Relaxed crystal structures

Li3OsO4 (Cmmm), relaxed in r2SCAN:
{"group": "Cmmm", "cell": {"a": 6.023, "b": 8.309, "c": 2.766}, "sites": [["Li", "2a", 0, 0, 0], ["Li", "4f", 0.25, 0.25, 0.5], ["Os", "2b", 0.5, 0, 0], ["O", "4h", 0.2539, 0, 0.5], ["O", "4i", 0, 0.2705, 0]]}

Cs3LiO (P63/mcm), relaxed in r2SCAN:
{"group": "P6_3/mcm", "cell": {"a": 9.829, "c": 7.194}, "sites": [["Cs", "6g", 0.3016, 0, 0.25], ["O", "2a", 0, 0, 0.25], ["Li", "2b", 0, 0, 0]]}

Cs6LiO2 (Cmmm), relaxed in r2SCAN:
{"group": "Cmmm", "cell": {"a": 9.346, "b": 23.338, "c": 4.45}, "sites": [["Li", "2a", 0, 0, 0], ["O", "4i", 0, 0.0775, 0], ["Cs", "4i", 0, 0.2043, 0], ["Cs", "8q", 0.2149, 0.0871, 0.5]]}

LiBa4O3 (R-3m), relaxed in r2SCAN:
{"group": "R-3m", "cell": {"a": 3.922, "c": 48.558}, "sites": [["O", "3a", 0, 0, 0], ["Li", "3b", 0, 0, 0.5], ["Ba", "6c", 0, 0, 0.3652], ["Ba", "6c", 0, 0, 0.0963], ["O", "6c", 0, 0, 0.2645]]}

Li2Sr5O5 (R3m), relaxed in r2SCAN:
{"group": "R3m", "cell": {"a": 3.655, "c": 54.131}, "sites": [["Sr", "3a", 0, 0, 0], ["Sr", "3a", 0, 0, 0.7218], ["Sr", "3a", 0, 0, 0.8235], ["Sr", "3a", 0, 0, 0.5449], ["Sr", "3a", 0, 0, 0.2667], ["Li", "3a", 0, 0, 0.4287], ["Li", "3a", 0, 0, 0.1165], ["O", "3a", 0, 0, 0.3606], ["O", "3a", 0, 0, 0.0818], ["O", "3a", 0, 0, 0.4632], ["O", "3a", 0, 0, 0.1843], ["O", "3a", 0, 0, 0.9063]]}

LiTi2O4 (Imm2), relaxed in PBEsol:
{"group": "Imm2", "cell": {"a": 3.798, "b": 4.018, "c": 8.981}, "sites": [["Ti", "2a", 0, 0, 0], ["Ti", "2b", 0, 0.5, 0.2216], ["Li", "2a", 0, 0, 0.4339], ["O", "2a", 0, 0, 0.2162], ["O", "2a", 0, 0, 0.7632], ["O", "2b", 0, 0.5, 0.0027], ["O", "2b", 0, 0.5, 0.4565]]}

LiWO3 (R3c), relaxed in PBEsol:
{"group": "R3c", "cell": {"a": 5.15, "c": 13.585}, "sites": [["Li", "6a", 0, 0, 0.279], ["W", "6a", 0, 0, -0.0037], ["O", "18b", 0.0646, 0.3369, 0.0772]]}

Li3Ti2O5 (C2/m), relaxed in PBEsol:
{"group": "C2/m", "cell": {"a": 9.127, "b": 4.041, "c": 6.655, "beta": 136.01}, "sites": [["Li", "2a", 0, 0, 0], ["Li", "4i", 0.3849, 0, 0.5879], ["Ti", "4i", 0.2044, 0, 0.8062], ["O", "2b", 0, 0.5, 0], ["O", "4i", 0.0909, 0, 0.4146], ["O", "4i", 0.2925, 0, 0.189]]}

Li2Sc3O5 (C2/m), relaxed in PBEsol:
{"group": "C2/m", "cell": {"a": 9.581, "b": 4.279, "c": 6.921, "beta": 135.37}, "sites": [["Sc", "2a", 0, 0, 0], ["Sc", "4i", 0.4121, 0, 0.6147], ["Li", "4i", 0.1956, 0, 0.796], ["O", "2b", 0, 0.5, 0], ["O", "4i", 0.103, 0, 0.3966], ["O", "4i", 0.3028, 0, 0.2142]]}

Li2Y3O5 (C2/m), relaxed in PBEsol:
{"group": "C2/m", "cell": {"a": 10.209, "b": 4.605, "c": 7.561, "beta": 135.7}, "sites": [["Y", "2a", 0, 0, 0], ["Y", "4i", 0.4185, 0, 0.6255], ["Li", "4i", 0.1803, 0, 0.7492], ["O", "2b", 0, 0.5, 0], ["O", "4i", 0.0962, 0, 0.3948], ["O", "4i", 0.3057, 0, 0.2326]]}

Li2Sc3O5 (C2/m), relaxed in r2SCAN:
{"group": "C2/m", "cell": {"a": 9.623, "b": 4.299, "c": 6.962, "beta": 135.35}, "sites": [["Sc", "2a", 0, 0, 0], ["Sc", "4i", 0.413, 0, 0.6159], ["Li", "4i", 0.1952, 0, 0.7951], ["O", "2b", 0, 0.5, 0], ["O", "4i", 0.1033, 0, 0.3967], ["O", "4i", 0.3028, 0, 0.2146]]}
